Relaxed structures from a DFT study of interstitial Cu at the As core of the 90° Shockley partial in GaAs (F-43m)

They can include metastable forms and reference structures, such as a clean host or a free molecule. Learned potentials proposed many of the starting structures, and made any amorphous part.

The defect in the dipole's cell (As288CuGa288, charge +1), relaxed in r2SCAN:
577
Lattice="19.6274 -19.6999 0.0151 21.968 19.6999 -0.0305 0 0 16.0337" pbc="T T T"
Ga 22.728 -15.997 0.01
As 15.689 -13.528 0.013
As 22.627 -13.541 0.007
Ga 18.012 -12.706 0.012
As 10.984 -10.244 0.023
As 17.975 -10.248 0.008
Ga 20.296 -9.433 0.006
As 20.327 -6.975 0.006
As 27.201 -6.995 0
Ga 22.644 -6.155 0.003
Ga 29.504 -6.21 0.019
Ga 8.595 -6.109 0.018
Ga 15.708 -6.136 0
As 29.561 -3.751 0.014
As 36.228 -3.797 -0.011
As 8.504 -3.656 0.017
As 22.763 -3.694 0.001
Ga 3.808 -2.862 0.014
Ga 18.192 -2.867 0
Ga 25.081 -2.869 -0.006
As 18.533 -0.424 0
Ga 1.106 0.416 0.022
As 35.453 2.827 0.005
As 21.138 2.87 -0.005
Ga 16.64 3.75 -0.002
Ga 23.465 3.708 -0.006
Ga 37.767 3.715 -0.012
As 30.602 6.108 0.032
As 16.707 6.184 0.005
As 23.57 6.163 -0.001
Ga 18.998 6.991 -0.003
Ga 25.891 6.984 0.011
Ga 32.944 6.971 0
As 12.133 9.406 -0.013
As 19.02 9.437 0.002
As 25.942 9.442 -0.001
Ga 14.428 10.2 0.025
Ga 21.314 10.267 -0.006
Ga 28.264 10.273 0.015
As 21.277 12.721 -0.01
As 28.245 12.733 -0.006
Ga 16.686 13.46 -0.009
Ga 23.578 13.547 -0.012
As 23.471 16.001 -0.022
Ga 18.849 16.798 -0.02
As 3.446 -0.414 0.077
Ga 7.909 0.397 0.058
Ga 30.572 3.622 0.093
As 14.403 12.64 0.068
Ga 31.87 -3.025 0.217
Ga 13.889 0.617 0.268
As 32.431 -0.634 0.729
Ga 11.644 0.608 1.302
As 34.724 -0.619 1.744
Ga 12.182 -6.044 1.942
As 12.243 -3.565 1.851
As 28.79 -0.481 1.948
Ga 24.321 0.424 1.933
As 10.971 2.929 1.894
Ga 8.705 7.006 1.944
As 16.988 -16.815 2.01
Ga 19.295 -15.983 2.015
As 19.177 -13.532 2.012
As 26.047 -13.509 1.988
Ga 14.479 -12.737 2.015
Ga 21.484 -12.715 2.009
As 14.471 -10.257 2.009
As 21.444 -10.26 2.007
As 28.307 -10.263 1.988
Ga 30.615 -9.516 2.001
Ga 9.817 -9.378 2.029
Ga 16.809 -9.429 2.014
Ga 23.745 -9.436 2.006
As 30.606 -7.087 2.008
As 16.844 -6.962 2.018
As 23.77 -6.984 2.005
As 9.83 -6.89 2.016
Ga 19.181 -6.152 2.012
Ga 26.074 -6.18 2.001
As 5.023 -3.666 2.026
As 19.307 -3.692 2.016
As 26.165 -3.722 1.998
Ga 35.106 -3.04 2.009
Ga 21.642 -2.86 2.002
Ga 28.468 -2.941 2.013
Ga 14.687 -2.807 1.978
As 21.969 -0.411 1.984
Ga 17.5 0.411 2.031
Ga 39.274 0.431 1.972
As 4.241 2.871 1.998
As 17.715 2.868 2.003
As 24.631 2.872 1.986
Ga 34.16 3.581 2.005
Ga 20.015 3.699 2.002
Ga 26.997 3.674 1.995
Ga 6.495 3.751 1.959
Ga 13.213 3.817 1.968
As 27.083 6.142 1.999
As 34.102 6.08 1.994
As 13.27 6.235 2.001
As 20.12 6.154 2.002
Ga 15.572 6.982 2.01
Ga 22.421 6.991 2.001
Ga 29.428 6.956 2.039
As 15.579 9.418 2.026
As 22.466 9.447 2
As 29.462 9.44 2.014
Ga 17.867 10.239 2.008
Ga 24.778 10.278 2
As 17.83 12.686 2.007
As 24.757 12.736 1.995
Ga 20.113 13.524 1.996
Ga 27.074 13.576 2.001
As 20.003 15.977 1.984
Ga 22.283 16.817 1.981
As 21.957 19.273 1.985
Ga 32.889 -6.31 2.115
Ga 7.345 -2.789 2.063
As 15.211 -0.398 2.059
Ga 4.649 0.423 2.065
As 31.71 2.771 2.131
As 32.855 -3.878 2.24
As 7.031 -0.338 2.202
Ga 31.031 0.394 2.451
As 11.756 -0.36 3.632
Ga 11.195 -2.747 3.912
As 38.075 -0.43 3.914
Ga 27.64 0.398 3.899
Ga 35.695 0.414 3.879
Ga 9.86 3.798 3.923
As 9.847 6.229 3.941
As 20.444 -16.824 4.016
Ga 22.737 -15.996 4.02
As 15.685 -13.54 4.011
As 22.622 -13.546 4.014
Ga 18.01 -12.715 4.012
Ga 24.914 -12.725 4.007
As 10.985 -10.253 4.023
As 17.977 -10.257 4.012
As 24.867 -10.279 4.007
Ga 27.162 -9.484 3.997
Ga 13.313 -9.379 4.003
Ga 20.297 -9.44 4.01
As 20.33 -6.983 4.01
As 27.158 -7.05 4.005
As 13.327 -6.893 3.982
Ga 29.467 -6.343 4.011
Ga 22.643 -6.156 4.007
Ga 15.686 -6.105 4.02
Ga 8.674 -5.993 4.026
As 29.46 -3.926 4
As 36.236 -3.771 4.032
As 22.76 -3.7 4.002
As 15.78 -3.641 4.029
As 8.701 -3.489 4.03
Ga 3.783 -2.875 4.018
Ga 25.072 -2.881 3.998
Ga 18.162 -2.848 4.017
As 3.443 -0.421 4.017
As 25.343 -0.425 3.972
Ga 1.127 0.422 3.995
Ga 14.055 0.396 4.047
Ga 20.869 0.42 4.021
As 28.143 2.825 4.017
As 14.286 2.868 3.956
As 21.15 2.871 4.002
As 35.424 2.859 3.989
As 7.576 2.996 3.989
Ga 16.579 3.682 4.002
Ga 23.477 3.704 3.992
Ga 37.765 3.703 3.975
As 16.678 6.137 4.012
As 23.584 6.165 3.997
Ga 12.136 7.012 4.003
Ga 18.974 6.961 4.006
Ga 25.905 6.996 3.99
Ga 32.946 6.959 4.005
As 12.128 9.44 4.01
As 19.008 9.413 4.007
As 25.964 9.463 3.999
Ga 14.436 10.19 4.039
Ga 21.302 10.252 4.004
Ga 28.292 10.315 4.003
As 21.268 12.707 4
As 28.305 12.794 3.998
Ga 16.686 13.478 4.019
Ga 23.568 13.536 3.996
As 23.454 15.988 3.987
Ga 18.85 16.817 3.981
As 18.522 -0.406 4.074
Ga 30.555 3.616 4.11
As 30.598 6.101 4.068
As 14.421 12.621 4.08
Ga 31.668 -3.053 4.241
Ga 8.071 0.607 4.288
As 31.151 -0.646 4.766
Ga 10.31 0.598 5.326
As 28.848 -0.631 5.756
As 34.782 -0.484 5.929
Ga 39.252 0.419 5.928
As 10.941 2.92 5.905
As 16.967 -16.824 6.012
Ga 19.281 -15.995 6.018
As 19.165 -13.54 6.021
As 26.046 -13.507 6.025
Ga 14.528 -12.691 6.014
Ga 21.475 -12.724 6.02
As 21.435 -10.268 6.017
As 28.309 -10.264 6.002
As 14.493 -10.227 6.003
Ga 30.61 -9.49 6.03
Ga 9.824 -9.382 6.024
Ga 16.827 -9.418 6.013
Ga 23.736 -9.447 6.01
As 30.603 -7.058 6.039
As 16.859 -6.96 6.009
As 23.756 -6.997 6.013
As 9.829 -6.895 6.027
Ga 19.193 -6.151 6.012
Ga 26.06 -6.21 6.01
Ga 12.179 -6.046 6.006
As 26.125 -3.762 6.01
As 4.999 -3.696 6.014
As 19.317 -3.696 6.008
As 12.23 -3.561 6.005
Ga 28.423 -3.037 5.985
Ga 35.079 -2.951 6.019
Ga 21.651 -2.866 6.008
Ga 7.306 -2.809 6.013
As 21.984 -0.419 6.016
Ga 24.298 0.433 5.994
As 4.236 2.876 6.013
As 17.696 2.864 6.012
As 24.61 2.879 6.005
Ga 13.232 3.71 5.97
Ga 20.011 3.687 6.005
Ga 26.959 3.69 5.985
Ga 34.264 3.703 6.031
Ga 6.502 3.753 6.018
As 20.118 6.146 6.009
As 13.255 6.159 5.991
As 27.04 6.153 6.009
As 34.171 6.162 6.001
Ga 8.711 6.997 5.963
Ga 15.551 6.956 6.017
Ga 22.424 6.979 6.002
Ga 29.348 7.001 5.982
As 15.572 9.398 6.039
As 22.464 9.436 6.006
As 29.455 9.466 6.02
Ga 17.865 10.219 6.012
Ga 24.775 10.264 6.001
As 17.837 12.666 6.011
As 24.748 12.72 5.999
Ga 20.113 13.529 6.002
Ga 27.062 13.553 5.995
As 20.004 15.987 5.989
Ga 22.286 16.827 5.99
As 21.975 19.286 5.965
Ga 32.897 -6.294 6.094
Ga 14.643 -2.778 6.056
As 6.75 -0.401 6.094
Ga 4.47 0.414 6.054
Ga 17.325 0.42 6.071
As 31.939 2.812 6.101
As 32.865 -3.857 6.175
As 14.932 -0.33 6.197
Ga 32.555 0.425 6.452
As 10.199 -0.387 7.636
Ga 10.817 -2.772 7.912
As 25.497 -0.427 7.935
Ga 27.885 0.399 7.881
Ga 35.934 0.385 7.885
Ga 9.874 3.767 7.925
As 20.435 -16.825 8.026
Ga 22.728 -15.997 8.026
As 15.688 -13.527 8.025
As 22.627 -13.541 8.023
Ga 18.013 -12.705 8.028
Ga 24.909 -12.682 8.016
As 10.993 -10.234 8.033
As 17.975 -10.247 8.024
As 24.88 -10.239 8.016
Ga 13.331 -9.402 8.011
Ga 20.296 -9.433 8.022
Ga 27.184 -9.443 8.005
As 20.327 -6.975 8.022
As 27.201 -6.994 8.016
As 13.361 -6.934 7.989
Ga 22.643 -6.156 8.019
Ga 29.504 -6.21 8.036
Ga 8.597 -6.109 8.032
Ga 15.711 -6.134 8.016
As 36.227 -3.795 8.007
As 8.504 -3.655 8.033
As 15.835 -3.68 8.011
As 22.762 -3.695 8.017
As 29.559 -3.749 8.029
Ga 3.809 -2.863 8.031
Ga 18.194 -2.866 8.017
Ga 25.079 -2.872 8.008
As 18.535 -0.423 8.017
As 38.228 -0.437 7.966
Ga 1.106 0.416 8.038
Ga 20.853 0.422 8
As 28.17 2.843 7.967
As 35.466 2.827 8.009
As 7.631 2.877 7.998
As 21.143 2.871 8.014
As 14.36 2.999 8.007
Ga 30.572 3.55 7.987
Ga 16.641 3.75 8.016
Ga 23.471 3.708 8.01
Ga 37.777 3.716 8
As 30.617 6.139 7.981
As 9.841 6.201 7.961
As 16.708 6.184 8.022
As 23.571 6.163 8.014
Ga 12.138 6.975 7.992
Ga 18.999 6.991 8.014
Ga 25.889 6.988 8.017
Ga 32.973 6.984 8.001
As 12.133 9.406 8.004
As 19.02 9.437 8.019
As 25.94 9.444 8.015
Ga 14.427 10.201 8.043
Ga 21.314 10.267 8.01
Ga 28.259 10.276 8.018
As 21.278 12.721 8.007
As 28.245 12.735 8.01
Ga 16.686 13.461 8.009
Ga 23.579 13.547 8.004
As 23.472 16.001 7.995
Ga 18.849 16.797 7.997
As 3.447 -0.414 8.094
Ga 7.909 0.397 8.074
As 14.403 12.641 8.085
Ga 31.867 -3.021 8.235
Ga 13.889 0.617 8.285
As 32.427 -0.622 8.745
Ga 11.645 0.608 9.319
As 34.721 -0.612 9.763
As 12.245 -3.562 9.868
Ga 24.325 0.425 9.949
As 10.971 2.929 9.911
As 16.99 -16.815 10.027
Ga 19.296 -15.983 10.031
As 19.176 -13.532 10.028
As 26.047 -13.509 10.005
Ga 14.492 -12.732 10.032
Ga 21.483 -12.715 10.026
As 14.474 -10.253 10.025
As 21.443 -10.261 10.023
As 28.306 -10.262 10.005
Ga 30.615 -9.515 10.018
Ga 9.845 -9.368 10.046
Ga 16.813 -9.427 10.031
Ga 23.745 -9.438 10.023
As 30.605 -7.085 10.025
As 16.845 -6.961 10.035
As 23.768 -6.985 10.022
As 9.834 -6.884 10.033
Ga 19.183 -6.151 10.028
Ga 26.072 -6.184 10.018
Ga 12.187 -6.04 9.959
As 5.024 -3.666 10.043
As 19.308 -3.69 10.033
As 26.157 -3.726 10.015
Ga 28.459 -2.955 10.03
Ga 35.105 -3.036 10.026
Ga 21.644 -2.859 10.018
Ga 14.689 -2.805 9.995
As 28.751 -0.491 9.963
As 21.972 -0.409 10
Ga 17.502 0.412 10.048
Ga 39.276 0.432 9.988
As 4.24 2.871 10.015
As 17.717 2.869 10.02
As 24.645 2.875 10.004
Ga 34.212 3.587 10.017
Ga 20.017 3.699 10.02
Ga 27.018 3.671 10.014
Ga 6.495 3.751 9.976
Ga 13.213 3.817 9.985
As 27.072 6.147 10.016
As 34.106 6.085 10.01
As 13.27 6.236 10.018
As 20.122 6.154 10.019
Ga 8.705 7.006 9.961
Ga 15.572 6.982 10.026
Ga 22.424 6.991 10.019
As 15.579 9.418 10.042
As 22.467 9.448 10.017
As 29.473 9.483 10.032
Ga 17.867 10.239 10.024
Ga 24.777 10.28 10.018
As 17.83 12.686 10.024
As 24.757 12.737 10.012
Ga 20.113 13.524 10.013
Ga 27.074 13.576 10.018
As 20.004 15.977 10
Ga 22.283 16.817 9.997
As 21.959 19.273 10.002
Ga 32.889 -6.309 10.131
Ga 7.346 -2.789 10.08
As 15.212 -0.397 10.076
Ga 4.649 0.423 10.081
As 31.769 2.71 10.129
Cu 30.761 4.912 10.079
Ga 29.379 7.035 10.05
As 7.031 -0.338 10.219
As 32.854 -3.874 10.257
Ga 30.989 0.331 10.482
As 11.757 -0.36 11.649
Ga 11.195 -2.747 11.93
As 38.079 -0.43 11.931
Ga 27.629 0.388 11.932
Ga 35.701 0.412 11.898
Ga 9.86 3.798 11.94
As 20.444 -16.824 12.035
Ga 22.737 -15.996 12.038
As 15.685 -13.539 12.032
As 22.622 -13.546 12.031
Ga 18.011 -12.714 12.03
Ga 24.914 -12.725 12.024
As 17.977 -10.257 12.03
As 24.867 -10.279 12.025
As 10.993 -10.246 12.047
Ga 27.162 -9.484 12.015
Ga 13.321 -9.374 12.024
Ga 20.297 -9.44 12.028
As 20.33 -6.984 12.027
As 27.158 -7.05 12.023
As 13.329 -6.89 12
Ga 29.466 -6.343 12.029
Ga 22.642 -6.157 12.024
Ga 15.688 -6.103 12.038
Ga 8.675 -5.993 12.046
As 29.457 -3.925 12.02
As 36.237 -3.769 12.048
As 22.757 -3.701 12.02
As 15.782 -3.639 12.046
As 8.701 -3.489 12.048
Ga 3.783 -2.875 12.036
Ga 25.069 -2.884 12.017
Ga 18.164 -2.847 12.034
As 3.443 -0.421 12.034
As 25.334 -0.428 11.993
Ga 1.128 0.422 12.011
Ga 20.872 0.42 12.039
As 28.146 2.815 12.05
As 14.286 2.869 11.972
As 21.156 2.872 12.018
As 35.434 2.858 12.015
As 7.576 2.996 12.005
Ga 16.579 3.682 12.018
Ga 23.485 3.704 12.011
Ga 37.774 3.704 11.995
As 16.678 6.137 12.028
As 9.847 6.229 11.958
As 23.585 6.166 12.016
Ga 12.136 7.012 12.019
Ga 18.975 6.961 12.023
Ga 25.905 7.001 12.018
Ga 32.975 6.968 12.04
As 12.128 9.44 12.026
As 19.008 9.413 12.023
As 25.963 9.466 12.017
Ga 21.302 10.253 12.022
Ga 28.287 10.318 12.037
As 21.269 12.707 12.017
As 28.305 12.796 12.017
Ga 16.686 13.479 12.035
Ga 23.568 13.536 12.014
As 23.454 15.988 12.004
Ga 18.851 16.816 11.997
As 18.525 -0.405 12.091
Ga 14.055 0.396 12.063
Ga 14.436 10.19 12.054
As 14.421 12.621 12.095
Ga 30.574 3.531 12.234
As 30.617 6.117 12.167
Ga 31.668 -3.057 12.261
Ga 8.071 0.607 12.305
As 31.144 -0.648 12.805
Ga 10.31 0.598 13.344
As 28.842 -0.631 13.788
As 34.784 -0.484 13.944
Ga 39.253 0.42 13.946
As 10.941 2.92 13.922
As 16.967 -16.824 14.035
Ga 19.281 -15.995 14.037
As 19.165 -13.54 14.039
As 26.046 -13.507 14.042
Ga 14.529 -12.692 14.039
Ga 21.475 -12.724 14.037
As 21.434 -10.269 14.035
As 28.309 -10.264 14.019
As 14.494 -10.227 14.024
Ga 30.61 -9.49 14.047
Ga 16.827 -9.418 14.033
Ga 23.736 -9.447 14.027
As 16.859 -6.961 14.027
As 23.755 -6.997 14.03
As 9.829 -6.896 14.046
Ga 19.192 -6.151 14.03
Ga 26.059 -6.211 14.028
Ga 12.179 -6.046 14.025
As 26.123 -3.763 14.029
As 4.998 -3.695 14.032
As 19.317 -3.696 14.026
As 12.23 -3.562 14.022
Ga 28.421 -3.039 14.007
Ga 35.081 -2.951 14.036
Ga 21.651 -2.866 14.027
Ga 7.306 -2.808 14.031
As 21.983 -0.419 14.036
Ga 24.296 0.434 14.018
As 4.236 2.876 14.03
As 17.696 2.865 14.027
As 24.614 2.88 14.025
Ga 13.232 3.71 13.986
Ga 20.011 3.687 14.02
Ga 26.965 3.689 14.027
Ga 6.502 3.753 14.035
As 20.118 6.146 14.025
As 13.255 6.159 14.007
As 27.041 6.153 14.032
As 34.173 6.161 14.037
Ga 8.711 6.996 13.979
Ga 15.551 6.956 14.033
Ga 22.425 6.979 14.022
As 22.464 9.436 14.023
As 29.455 9.464 14.041
Ga 17.864 10.219 14.028
Ga 24.775 10.264 14.024
As 17.837 12.666 14.027
As 24.748 12.72 14.016
Ga 20.113 13.529 14.019
Ga 27.062 13.554 14.015
As 20.004 15.987 14.006
Ga 22.286 16.827 14.007
As 21.976 19.286 13.981
Ga 9.824 -9.383 14.051
As 30.603 -7.059 14.056
Ga 32.897 -6.297 14.109
Ga 14.643 -2.778 14.073
As 6.75 -0.401 14.111
Ga 4.47 0.414 14.072
Ga 17.325 0.42 14.088
Ga 34.264 3.701 14.053
Ga 29.348 6.998 14.127
As 15.572 9.398 14.055
As 32.868 -3.86 14.191
As 14.932 -0.33 14.214
As 31.94 2.818 14.204
Ga 32.562 0.426 14.484
As 10.199 -0.388 15.653
Ga 10.816 -2.772 15.929
Ga 27.888 0.411 15.919
Ga 35.933 0.388 15.902
Ga 9.875 3.767 15.942
As 20.435 -16.825 16.044
Ga 24.91 -12.682 16.033
As 24.88 -10.239 16.033
Ga 13.322 -9.408 16.032
Ga 27.184 -9.444 16.022
As 13.358 -6.938 16.007
As 15.833 -3.682 16.028
As 25.501 -0.425 15.957
As 38.227 -0.437 15.983
Ga 20.85 0.421 16.018
As 7.631 2.877 16.015
As 28.179 2.852 16.002
As 14.36 2.998 16.023
As 9.841 6.201 15.978
Ga 12.138 6.974 16.009
